Relaxed crystal structures

Zr4N (Cmce), relaxed in r2SCAN+rVV10:
{"group": "Cmce", "cell": {"a": 6.453, "b": 11.453, "c": 5.247}, "sites": [["Zr", "8e", 0.25, 0.073, 0.25], ["Zr", "8f", 0, 0.167, 0.7693], ["N", "4a", 0, 0, 0]]}

Hf4N (Cmce), relaxed in r2SCAN+rVV10:
{"group": "Cmce", "cell": {"a": 6.363, "b": 11.21, "c": 5.133}, "sites": [["Hf", "8e", 0.25, 0.0755, 0.25], ["Hf", "8f", 0, 0.1667, 0.764], ["N", "4a", 0, 0, 0]]}

Sr4Rh (Cmce), relaxed in r2SCAN+rVV10:
{"group": "Cmce", "cell": {"a": 8.453, "b": 14.781, "c": 7.027}, "sites": [["Sr", "8e", 0.25, 0.0774, 0.25], ["Sr", "8f", 0, 0.1629, 0.7758], ["Rh", "4a", 0, 0, 0]]}

Sc4O (Cmce), relaxed in r2SCAN+rVV10:
{"group": "Cmce", "cell": {"a": 6.389, "b": 11.375, "c": 5.284}, "sites": [["Sc", "8e", 0.25, 0.0708, 0.25], ["Sc", "8f", 0, 0.1678, 0.7804], ["O", "4a", 0, 0, 0]]}

Sc4O (Cmce), relaxed in PBEsol:
{"group": "Cmce", "cell": {"a": 6.403, "b": 11.317, "c": 5.151}, "sites": [["Sc", "8e", 0.25, 0.0729, 0.25], ["Sc", "8f", 0, 0.1649, 0.7699], ["O", "4a", 0, 0, 0]]}
